Relaxed structures: F-43m NbRuSb(110) on I41/amd LuPO4(100)

3 cells of NbRuSb(110) on 2 of LuPO4(100), with [001] along [001]; the film is strained by +2.8% and −3.9% in the plane and +0.6% along its normal. The learned potential PET-MAD placed the film on the substrate, for up to three pairs of terminations. DFT then relaxed up to 6 Å on each side of the interface, with the rest of the substrate held and the rest of the film rigid, and the same atoms of each slab alone.

The interface (24 Lu, 33 Nb, 96 O, 24 P, 33 Ru and 33 Sb atoms), relaxed in r2SCAN+rVV10:
243
Lattice="5.9127 0 0 0 13.4158 0 0 0 57.6" pbc="T T F"
O 5.445 0.002 7.239
O 4.899 3.353 7.239
O 5.445 6.71 7.239
O 4.899 10.06 7.239
O 3.42 1.177 8.345
O 1.014 2.176 8.342
P 0.005 3.354 8.349
O 1.014 4.531 8.34
O 3.42 5.53 8.341
O 3.42 7.885 8.345
O 1.014 8.884 8.342
P 0.005 10.062 8.349
O 1.014 11.239 8.34
O 3.42 12.238 8.341
P 4.429 0 8.351
P 4.429 6.708 8.351
Lu 1.398 0.001 8.492
Lu 3.037 3.356 8.493
Lu 1.398 6.709 8.492
Lu 3.037 10.064 8.493
O 5.315 -0.001 9.641
O 5.034 3.354 9.642
O 5.315 6.707 9.641
O 5.034 10.062 9.642
O 2.457 3.355 10.628
O 1.975 6.706 10.629
O 2.457 10.063 10.628
O 1.975 13.414 10.629
P 2.94 0 11.826
Lu 5.889 0.003 11.806
O 3.899 1.197 11.824
O 0.534 2.158 11.825
P 1.494 3.355 11.826
Lu 4.46 3.357 11.805
O 0.534 4.551 11.827
O 3.899 5.511 11.825
P 2.94 6.708 11.826
Lu 5.889 6.711 11.806
O 3.899 7.905 11.824
O 0.534 8.866 11.825
P 1.494 10.063 11.826
Lu 4.46 10.065 11.805
O 0.534 11.259 11.827
O 3.899 12.219 11.825
O 1.994 0 13.032
O 2.441 3.354 13.032
O 1.994 6.708 13.032
O 2.441 10.062 13.032
O 5.397 0 13.994
O 4.95 3.354 13.994
O 5.397 6.708 13.994
O 4.95 10.062 13.994
Lu 1.478 0 15.19
P 4.434 0 15.19
O 3.472 1.196 15.19
O 0.963 2.158 15.19
P 0 3.354 15.19
Lu 2.956 3.354 15.19
O 0.963 4.55 15.19
O 3.472 5.512 15.19
Lu 1.478 6.708 15.19
P 4.434 6.708 15.19
O 3.472 7.904 15.19
O 0.963 8.866 15.19
P 0 10.062 15.19
Lu 2.956 10.062 15.19
O 0.963 11.258 15.19
O 3.472 12.22 15.19
O 5.397 0 16.386
O 4.95 3.354 16.386
O 5.397 6.708 16.386
O 4.95 10.062 16.386
O 1.994 0 17.348
O 2.441 3.354 17.348
O 1.994 6.708 17.348
O 2.441 10.062 17.348
Lu 0 0 18.544
P 2.956 0 18.544
O 3.919 1.196 18.544
O 0.516 2.158 18.544
P 1.478 3.354 18.544
Lu 4.434 3.354 18.544
O 0.516 4.55 18.544
O 3.919 5.512 18.544
Lu 0 6.708 18.544
P 2.956 6.708 18.544
O 3.919 7.904 18.544
O 0.516 8.866 18.544
P 1.478 10.062 18.544
Lu 4.434 10.062 18.544
O 0.516 11.258 18.544
O 3.919 12.22 18.544
O 1.994 0 19.74
O 2.441 3.354 19.74
O 1.994 6.708 19.74
O 2.441 10.062 19.74
O 5.397 0 20.702
O 4.95 3.354 20.702
O 5.397 6.708 20.702
O 4.95 10.062 20.702
Lu 1.484 -0.001 21.888
P 4.444 0 21.908
O 3.477 1.197 21.911
O 0.969 2.155 21.898
P 0.002 3.352 21.901
Lu 2.962 3.353 21.885
O 0.971 4.546 21.901
O 3.471 5.51 21.907
Lu 1.479 6.708 21.902
P 4.444 6.703 21.912
O 3.474 7.9 21.925
O 0.966 8.871 21.921
Lu 2.962 10.064 21.906
P 5.909 10.068 21.91
O 0.973 11.26 21.903
O 3.472 12.224 21.907
O 5.423 -0.001 23.097
O 4.944 3.346 23.096
O 5.421 6.685 23.1
O 4.935 10.093 23.099
O 2.456 3.324 24.039
O 2.01 0.009 24.054
O 1.98 6.666 24.072
O 2.475 10.104 24.085
O 3.964 7.9 25.137
O 0.473 8.845 25.073
O 3.974 1.188 25.241
O 0.503 2.152 25.241
P 1.453 3.356 25.2
O 0.496 4.552 25.154
P 2.983 6.726 25.234
P 1.463 10.002 25.24
O 3.983 12.208 25.172
P 3.023 13.4 25.209
Lu 4.421 3.356 25.256
O 3.939 5.52 25.261
Lu 0.027 6.715 25.296
Lu 4.418 10.043 25.299
O 0.523 11.216 25.31
Lu 0.071 13.386 25.277
O 2.415 3.397 26.405
O 2.074 13.361 26.425
O 2.054 6.824 26.464
O 2.367 9.81 26.475
Sb 5.255 8.246 28.202
Sb 5.367 3.785 28.273
Nb 2.247 8.236 28.344
Sb 5.291 12.692 28.274
Nb 2.382 3.763 28.511
Ru 3.708 6 28.52
Ru 3.673 10.489 28.471
Nb 2.332 12.739 28.481
Ru 3.743 1.538 28.578
Nb 5.128 5.997 30.509
Ru 0.743 8.251 30.477
Nb 5.127 10.498 30.484
Sb 2.159 1.536 30.629
Nb 5.142 1.54 30.551
Ru 0.764 3.776 30.592
Sb 2.151 6.032 30.588
Sb 2.151 10.47 30.579
Ru 0.758 12.719 30.563
Nb 2.212 3.784 32.747
Ru 3.691 6.03 32.74
Nb 2.217 8.25 32.726
Sb 5.173 8.253 32.71
Ru 3.69 10.473 32.732
Nb 2.216 12.712 32.745
Sb 5.156 12.707 32.742
Ru 3.701 1.535 32.76
Sb 5.147 3.785 32.753
Sb 2.203 1.541 34.925
Nb 5.173 1.541 34.923
Ru 0.747 3.775 34.924
Sb 2.203 6.013 34.925
Nb 5.173 6.013 34.923
Ru 0.747 8.247 34.924
Sb 2.203 10.485 34.925
Nb 5.173 10.485 34.923
Ru 0.747 12.719 34.924
Ru 3.703 1.539 37.112
Nb 2.216 3.777 37.111
Sb 5.159 3.777 37.113
Ru 3.703 6.011 37.112
Nb 2.216 8.249 37.111
Sb 5.159 8.249 37.113
Ru 3.703 10.483 37.112
Nb 2.216 12.721 37.111
Sb 5.159 12.721 37.113
Sb 2.203 1.541 39.3
Nb 5.173 1.541 39.299
Ru 0.747 3.775 39.3
Sb 2.203 6.013 39.3
Nb 5.173 6.013 39.299
Ru 0.747 8.247 39.3
Sb 2.203 10.485 39.3
Nb 5.173 10.485 39.299
Ru 0.747 12.719 39.3
Ru 3.703 1.539 41.488
Nb 2.216 3.777 41.487
Sb 5.159 3.777 41.488
Ru 3.703 6.011 41.488
Nb 2.216 8.249 41.487
Sb 5.159 8.249 41.488
Ru 3.703 10.483 41.488
Nb 2.216 12.721 41.487
Sb 5.159 12.721 41.488
Sb 2.203 1.541 43.676
Nb 5.173 1.541 43.674
Ru 0.747 3.775 43.676
Sb 2.203 6.013 43.676
Nb 5.173 6.013 43.674
Ru 0.747 8.247 43.676
Sb 2.203 10.485 43.676
Nb 5.173 10.485 43.674
Ru 0.747 12.719 43.676
Ru 3.706 1.539 45.842
Nb 2.225 3.78 45.836
Ru 3.706 6.011 45.842
Nb 2.225 8.251 45.836
Ru 3.706 10.483 45.842
Nb 2.225 12.723 45.836
Sb 5.161 3.777 45.871
Sb 5.161 8.249 45.871
Sb 5.161 12.721 45.871
Sb 2.178 1.543 47.984
Ru 0.792 3.778 48.036
Sb 2.178 6.015 47.984
Ru 0.792 8.25 48.036
Sb 2.178 10.487 47.984
Ru 0.792 12.722 48.036
Nb 5.145 1.545 48.107
Nb 5.145 6.017 48.107
Nb 5.145 10.489 48.107
Ru 3.703 1.544 50.075
Nb 2.268 3.777 50.07
Ru 3.703 6.016 50.075
Nb 2.268 8.249 50.07
Ru 3.703 10.488 50.075
Nb 2.268 12.721 50.07
Sb 5.266 3.777 50.385
Sb 5.266 8.249 50.385
Sb 5.266 12.721 50.385

The strained slab of F-43m NbRuSb(110) alone (33 Nb, 33 Ru and 33 Sb atoms), relaxed in r2SCAN+rVV10:
99
Lattice="5.9127 0 0 0 13.4158 0 0 0 35.84" pbc="T T F"
Sb 5.427 3.778 6.757
Sb 5.427 8.25 6.757
Sb 5.427 12.722 6.757
Ru 3.796 1.542 7.139
Ru 3.796 6.014 7.139
Ru 3.796 10.486 7.139
Nb 2.368 3.777 7.163
Nb 2.368 8.249 7.163
Nb 2.368 12.721 7.163
Nb 5.202 1.542 9.112
Nb 5.202 6.014 9.112
Nb 5.202 10.486 9.112
Sb 2.241 1.541 9.22
Ru 0.851 3.777 9.16
Sb 2.241 6.013 9.22
Ru 0.851 8.249 9.16
Sb 2.241 10.485 9.22
Ru 0.851 12.721 9.16
Sb 5.238 3.777 11.347
Sb 5.238 8.249 11.347
Sb 5.238 12.721 11.347
Ru 3.773 1.541 11.368
Nb 2.296 3.777 11.373
Ru 3.773 6.013 11.368
Nb 2.296 8.249 11.373
Ru 3.773 10.485 11.368
Nb 2.296 12.721 11.373
Sb 2.28 1.541 13.545
Nb 5.25 1.541 13.543
Ru 0.824 3.776 13.545
Sb 2.28 6.013 13.545
Nb 5.25 6.013 13.543
Ru 0.824 8.247 13.545
Sb 2.28 10.485 13.545
Nb 5.25 10.485 13.543
Ru 0.824 12.719 13.545
Ru 3.78 1.54 15.732
Nb 2.293 3.777 15.731
Sb 5.236 3.777 15.733
Ru 3.78 6.011 15.732
Nb 2.293 8.249 15.731
Sb 5.236 8.249 15.733
Ru 3.78 10.483 15.732
Nb 2.293 12.721 15.731
Sb 5.236 12.721 15.733
Sb 2.28 1.541 17.921
Nb 5.25 1.541 17.919
Ru 0.824 3.776 17.92
Sb 2.28 6.013 17.921
Nb 5.25 6.013 17.919
Ru 0.824 8.247 17.92
Sb 2.28 10.485 17.921
Nb 5.25 10.485 17.919
Ru 0.824 12.719 17.92
Ru 3.78 1.54 20.108
Nb 2.293 3.777 20.107
Sb 5.236 3.777 20.109
Ru 3.78 6.011 20.108
Nb 2.293 8.249 20.107
Sb 5.236 8.249 20.109
Ru 3.78 10.483 20.108
Nb 2.293 12.721 20.107
Sb 5.236 12.721 20.109
Sb 2.28 1.541 22.297
Nb 5.25 1.541 22.295
Ru 0.824 3.776 22.296
Sb 2.28 6.013 22.297
Nb 5.25 6.013 22.295
Ru 0.824 8.247 22.296
Sb 2.28 10.485 22.297
Nb 5.25 10.485 22.295
Ru 0.824 12.719 22.296
Ru 3.783 1.54 24.462
Nb 2.302 3.78 24.456
Sb 5.238 3.778 24.491
Ru 3.783 6.012 24.462
Sb 5.238 8.249 24.491
Nb 2.302 8.252 24.456
Ru 3.783 10.484 24.462
Nb 2.302 12.724 24.456
Sb 5.238 12.721 24.491
Sb 2.255 1.543 26.604
Sb 2.255 6.015 26.604
Sb 2.255 10.487 26.604
Nb 5.222 1.546 26.727
Ru 0.869 3.778 26.657
Nb 5.222 6.018 26.727
Ru 0.869 8.25 26.657
Nb 5.222 10.489 26.727
Ru 0.869 12.722 26.657
Ru 3.779 1.544 28.695
Nb 2.345 3.777 28.69
Ru 3.779 6.016 28.695
Nb 2.345 8.249 28.69
Ru 3.779 10.488 28.695
Nb 2.345 12.721 28.69
Sb 5.343 3.778 29.005
Sb 5.343 8.249 29.005
Sb 5.343 12.721 29.005
